Relaxed surfaces of BeAl2S4 (I-4)

Miller indices refer to the conventional cell with roughly a = 5.1 Å, c = 10.2 Å. A slab's termination, or an adsorbate's site, needn't be the most stable one. Unless it was free, the lattice is the bulk crystal's, which may come from another functional.

A (103) slab (16 Al, 8 Be and 32 S atoms), relaxed in r2SCAN with the first 18 atoms held:
56
Lattice="9.5684 0 0 2.7166 9.8283 0 0 0 25.3183" pbc="T T F"
S 2.774 0.637 10.878
S 4.132 5.551 10.878
S 7.517 4.5 11.653
S 8.875 9.414 11.653
Al 8.27 0.359 11.947
Al 9.629 5.273 11.947
S 1.428 3.492 12.266
S 2.786 8.406 12.266
Al 3.486 4.326 12.659
Al 4.845 9.24 12.659
S 4.943 2.635 12.99
S 6.301 7.55 12.99
Be 6.912 3.379 13.372
Be 8.27 8.293 13.372
S 8.268 1.763 13.728
S 9.626 6.677 13.728
S 2.084 0.712 14.502
S 3.442 5.626 14.502
S 6.113 9.724 7.304
S 5.021 5.501 7.406
S 8.354 4.191 7.937
S 9.527 9.333 8.003
Be 5.207 0.602 8.18
Be 6.95 5.481 8.198
Al 5.37 7.668 8.157
S 2.026 2.99 8.71
Al 1.886 0.584 8.815
S 3.378 8.434 8.75
Al 4.053 4.099 9.046
S 5.46 2.359 9.337
S 6.997 7.039 9.537
Al 7.603 3.172 9.679
Al 9.003 8.119 9.711
S 10.443 6.415 10.15
S 9.078 1.513 10.192
Be 2.795 7.239 10.489
Be 1.473 2.328 10.611
Al 4.206 1.449 14.774
Al 5.59 6.532 14.821
S 8.246 9.485 15.141
S 6.822 4.643 15.158
Al 7.519 0.606 15.528
Al 8.87 5.505 15.525
Be 4.367 9.037 15.829
S 10.107 3.555 15.892
S 11.907 8.905 16.11
Be 3.946 4.671 16.21
S 4.049 2.727 16.689
S 5.501 7.694 16.661
Al 11.255 6.979 16.96
S 7.145 1.681 17.449
S 9.156 6.711 17.358
Al 9.082 2.521 17.609
Al 2.101 3.512 17.582
S 3.107 5.532 17.906
S 1.03 2.405 19.136

A (211) slab (10 Al, 5 Be and 20 S atoms), relaxed in r2SCAN with the first 14 atoms held:
35
Lattice="6.2903 0 0 0.0918 9.568 0 0 0 25.7053" pbc="T T F"
S 5.362 8.222 10.788
Al 3.237 8.889 11.144
S 4.184 4.849 11.413
Be 2.158 5.473 11.701
S 3.168 1.379 12.067
S 2.208 7.442 12.536
Al 0.092 8.21 12.814
S 1.138 4.127 13.014
Al 5.303 4.794 13.37
S 6.25 0.754 13.639
Be 4.224 1.378 13.927
S 5.326 6.853 14.293
S 4.274 3.347 14.762
Al 2.158 4.115 15.04
S 6.192 3.836 6.9
S 3.802 6.249 7.256
Be 4.4 4.357 7.592
S 3.204 2.84 8.503
Al 2.281 6.729 8.634
Al 1.025 3.501 8.7
S 2.102 8.954 9.148
Be 0.202 0.052 9.927
S 1.037 5.465 9.922
S 6.294 2.024 10.177
Al 4.155 2.745 10.551
S 3.163 0.077 15.156
Al 1.055 0.854 15.629
S 2.045 6.208 15.934
Be 6.32 6.799 16.268
S 1.151 2.821 16.536
S 0.179 8.896 17.023
Al 4.318 9.27 17.039
S 5.381 5.538 17.557
Al 3.501 6.512 17.572
S 3.187 8.405 18.655
